Relaxed surfaces of W3Mo6S38Se4 (C2)

Miller indices refer to the conventional cell with roughly a = 9.3 Å, b = 16.2 Å, c = 15.6 Å, beta = 90.2°. A slab's termination, or an adsorbate's site, needn't be the most stable one. Unless it was free, the lattice is the bulk crystal's, which may come from another functional.

A (001) slab (6 Mo, 38 S, 4 Se and 3 W atoms), relaxed in r2SCAN+rVV10 with the first 12 atoms held:
51
Lattice="9.336 0 0 -4.668 8.0868 0 0 0 27.3315" pbc="T T F"
S 5.854 0.429 13.227
S 6.23 4.758 13.275
S 2.597 2.936 13.455
S 7.707 0.792 14.015
S -1.342 4.105 14.076
S 1.962 1.263 14.44
S 0.123 7.334 14.498
S 2.199 4.576 14.603
S 5.331 6.061 14.554
S 7.569 2.455 15.2
Se 3.612 0.615 15.743
Se 3.979 4.91 15.851
S -0.024 1.812 7.147
S 6.204 1.812 7.149
S -1.577 4.51 7.144
S 1.529 4.512 7.148
S 4.638 4.512 7.148
S -3.139 7.203 7.145
S -0.024 7.2 7.148
S 3.084 7.205 7.15
S 3.086 1.808 7.15
W 1.53 0.911 8.726
Mo 4.646 0.906 8.726
W 7.759 0.915 8.728
Mo -0.023 3.614 8.724
Mo 3.079 3.61 8.726
Mo 6.203 3.617 8.721
Mo -1.578 6.302 8.723
Mo 1.525 6.303 8.73
W 4.641 6.307 8.726
S -0.021 1.814 10.31
S 3.087 1.803 10.299
S 6.207 1.822 10.296
S -1.574 4.508 10.296
S 1.526 4.51 10.309
S 4.635 4.511 10.298
S -3.138 7.202 10.309
S -0.032 7.197 10.304
S 3.089 7.204 10.31
Se -0.229 4.886 17.421
Se 0.037 0.559 17.52
S 5.508 2.511 18.118
S 1.607 4.532 18.61
S 1.824 1.209 18.658
S -1.531 6.063 18.772
S 3.6 7.342 18.918
S 5.33 0.805 19.261
S 5.127 4.145 19.306
S 1.288 2.857 19.751
S -2.418 4.78 20.099
S 7.151 0.446 20.156

A (001) slab (6 Mo, 38 S, 4 Se and 3 W atoms), relaxed in r2SCAN+rVV10:
51
Lattice="9.336 0 0 -4.668 8.0868 0 0 0 28.5613" pbc="T T F"
Se 6.141 0.691 7.322
Se 5.684 4.989 7.345
S 2.182 2.43 7.498
S 0.255 7.384 8.525
S 1.594 4.083 8.573
S -1.847 4.644 8.568
S 1.922 0.768 8.687
S 7.78 1.318 8.667
S 4.289 6.068 8.673
S 3.683 0.438 9.698
S 7.135 2.968 9.699
S 3.204 4.673 9.714
S 0 1.788 12.697
S 3.105 1.792 12.707
S 6.225 1.782 12.708
S -1.552 4.491 12.704
S 1.548 4.485 12.704
S 4.675 4.489 12.708
S -3.113 7.181 12.697
S 0.004 7.173 12.703
S 3.113 7.181 12.697
W 1.553 0.889 14.281
Mo 4.668 0.882 14.281
W 7.783 0.889 14.281
Mo 0 3.589 14.281
Mo 3.104 3.59 14.28
Mo 6.232 3.59 14.281
Mo -1.553 6.28 14.281
Mo 1.553 6.28 14.28
W 4.668 6.285 14.281
S 0 1.788 15.865
S 3.111 1.782 15.853
S 6.231 1.792 15.854
S -1.548 4.485 15.858
S 1.552 4.491 15.857
S 4.661 4.489 15.853
S -3.113 7.181 15.865
S -0.004 7.173 15.858
S 3.113 7.181 15.865
S 6.132 4.673 18.848
S 5.653 0.438 18.863
S 2.201 2.968 18.862
S 7.414 0.768 19.874
S 1.556 1.318 19.895
S 5.047 6.068 19.888
S -1.594 4.083 19.988
S 1.847 4.644 19.993
S -0.255 7.384 20.037
S 7.154 2.43 21.064
Se 3.195 0.691 21.239
Se 3.652 4.989 21.217

A (001) slab (12 Mo, 76 S, 8 Se and 6 W atoms), relaxed in r2SCAN+rVV10 with the first 60 atoms held:
102
Lattice="9.336 0 0 -4.668 8.0868 0 0 0 42.6391" pbc="T T F"
S 5.854 0.429 13.227
S 6.23 4.758 13.275
S 2.597 2.936 13.455
S 7.707 0.792 14.015
S -1.342 4.105 14.076
S 1.962 1.263 14.44
S 0.123 7.334 14.498
S 2.199 4.576 14.603
S 5.331 6.061 14.554
S 7.569 2.455 15.2
Se 3.612 0.615 15.743
Se 3.979 4.91 15.851
Se -0.242 4.91 17.337
Se 0.125 0.615 17.445
S 5.505 2.455 17.989
S 1.539 4.576 18.585
S -1.594 6.061 18.634
S 1.776 1.263 18.749
S 3.615 7.334 18.691
S 5.079 4.105 19.112
S 5.366 0.792 19.173
S 1.14 2.936 19.733
S -2.492 4.758 19.913
S 7.219 0.429 19.961
S 0.624 1.795 22.696
S 3.735 1.809 22.679
S 6.845 1.818 22.702
S -0.925 4.501 22.696
S 2.19 4.505 22.682
S 5.285 4.503 22.706
S -2.491 7.196 22.685
S 0.622 7.194 22.678
S 3.75 7.187 22.693
W 5.289 0.906 24.245
Mo 8.405 0.897 24.248
Mo 0.634 3.608 24.241
Mo 3.737 3.606 24.248
W -0.931 6.3 24.248
Mo 2.185 6.295 24.239
W 2.186 0.906 24.251
Mo 6.841 3.608 24.255
Mo 5.29 6.295 24.257
S 0.63 1.818 25.794
S 3.74 1.809 25.817
S 6.851 1.795 25.8
S -0.936 4.501 25.799
S 2.19 4.503 25.79
S 5.285 4.505 25.814
S -2.483 7.194 25.818
S 0.63 7.196 25.811
S 3.725 7.187 25.803
S 0.256 0.429 28.534
S 0.631 4.758 28.583
S 6.335 2.936 28.763
S 2.109 0.792 29.322
S 2.396 4.105 29.384
S 5.699 1.263 29.747
S 3.86 7.334 29.805
S 5.936 4.576 29.911
S -0.267 6.061 29.862
S 0.025 1.79 7.149
S -1.529 4.488 7.146
S 4.686 4.49 7.149
S -3.091 7.181 7.148
S 3.134 1.786 7.152
S 6.252 1.79 7.151
S 1.577 4.49 7.15
S 0.024 7.179 7.15
S 3.133 7.183 7.151
W 1.578 0.889 8.728
Mo 4.694 0.885 8.729
W 7.807 0.893 8.731
Mo 0.025 3.593 8.726
Mo 3.126 3.589 8.728
Mo 6.251 3.595 8.723
Mo -1.53 6.28 8.725
Mo 1.573 6.282 8.731
W 4.689 6.285 8.728
S 0.027 1.793 10.313
S 3.135 1.782 10.302
S 6.255 1.801 10.298
S -1.527 4.486 10.299
S 1.574 4.489 10.31
S 4.682 4.489 10.298
S -3.09 7.181 10.311
S 0.016 7.175 10.306
S 3.136 7.183 10.312
S 1.983 2.455 30.532
Se 7.345 0.608 31.082
Se -1.627 4.925 31.194
Se 3.496 4.901 32.736
Se 3.78 0.562 32.849
S -0.083 2.492 33.449
S 5.342 4.552 33.913
S 5.572 1.227 33.971
S 2.196 6.063 34.103
S -1.973 7.343 34.261
S -0.25 0.791 34.599
S -0.469 4.128 34.634
S 5.038 2.879 35.061
S 1.322 4.767 35.425
S 1.572 0.445 35.496

A (001) slab (12 Mo, 76 S, 8 Se and 6 W atoms), relaxed in r2SCAN+rVV10 with the first 60 atoms held:
102
Lattice="9.336 0 0 -4.668 8.0868 0 0 0 43.869" pbc="T T F"
W 1.552 0.906 14.278
Mo 4.668 0.897 14.281
W 7.784 0.906 14.284
Mo 0 3.606 14.281
Mo 3.103 3.608 14.287
Mo 6.233 3.608 14.274
Mo -1.552 6.295 14.271
Mo 1.552 6.295 14.29
W 4.668 6.3 14.281
S 0.003 1.809 15.85
S 3.113 1.795 15.833
S 6.229 1.818 15.827
S -1.547 4.503 15.823
S 1.548 4.505 15.847
S 4.662 4.501 15.832
S -3.107 7.196 15.844
S -0.012 7.187 15.835
S 3.116 7.194 15.851
S 5.854 0.429 18.567
S 6.23 4.758 18.616
S 2.597 2.936 18.796
S 7.707 0.792 19.355
S -1.342 4.105 19.417
S 1.962 1.263 19.78
S 0.123 7.334 19.838
S 2.199 4.576 19.944
S 5.331 6.061 19.894
S 7.569 2.455 20.54
Se 3.612 0.615 21.084
Se 3.979 4.91 21.191
Se -0.242 4.91 22.678
Se 0.125 0.615 22.785
S 5.505 2.455 23.329
S 1.539 4.576 23.925
S -1.594 6.061 23.974
S 3.615 7.334 24.031
S 1.776 1.263 24.089
S 5.366 0.792 24.514
S 5.079 4.105 24.452
S 1.14 2.936 25.073
S 7.219 0.429 25.302
S -2.492 4.758 25.253
S 0.624 1.795 28.036
S 3.735 1.809 28.019
S 6.845 1.818 28.042
S -0.925 4.501 28.037
S 2.19 4.505 28.022
S 5.285 4.503 28.046
S -2.491 7.196 28.025
S 0.622 7.194 28.018
S 3.75 7.187 28.034
W 2.186 0.906 29.591
W 5.289 0.906 29.585
Mo 8.405 0.897 29.588
Mo 0.634 3.608 29.582
Mo 3.737 3.606 29.588
Mo 6.841 3.608 29.595
W -0.931 6.3 29.588
Mo 2.185 6.295 29.579
Mo 5.29 6.295 29.598
Se 6.125 0.691 7.324
Se 5.672 4.988 7.336
S 2.169 2.435 7.499
S 0.238 7.386 8.528
S 1.582 4.089 8.574
S -1.858 4.643 8.559
S 1.908 0.774 8.69
S 7.764 1.317 8.667
S 4.28 6.071 8.665
S 3.669 0.443 9.701
S 7.123 2.971 9.695
S 3.196 4.679 9.71
S -0.002 1.805 12.695
S 3.105 1.811 12.707
S 6.226 1.795 12.705
S -1.549 4.506 12.694
S 1.549 4.503 12.708
S 4.67 4.505 12.705
S -3.116 7.198 12.691
S 0.01 7.189 12.7
S 3.11 7.196 12.7
S 0.632 1.811 31.162
S 3.739 1.805 31.174
S 6.848 1.795 31.164
S -0.933 4.505 31.164
S 2.188 4.503 31.161
S 5.287 4.506 31.175
S -2.483 7.198 31.178
S 0.627 7.196 31.169
S 3.728 7.189 31.169
S 0.068 0.443 34.168
S 5.951 2.971 34.174
S 0.541 4.679 34.159
S 1.83 0.774 35.179
S 5.309 1.317 35.202
S -0.543 6.071 35.204
S 2.155 4.089 35.295
S 5.596 4.643 35.31
S 3.499 7.386 35.341
S 1.569 2.435 36.37
Se 6.948 0.691 36.545
Se -1.935 4.988 36.533
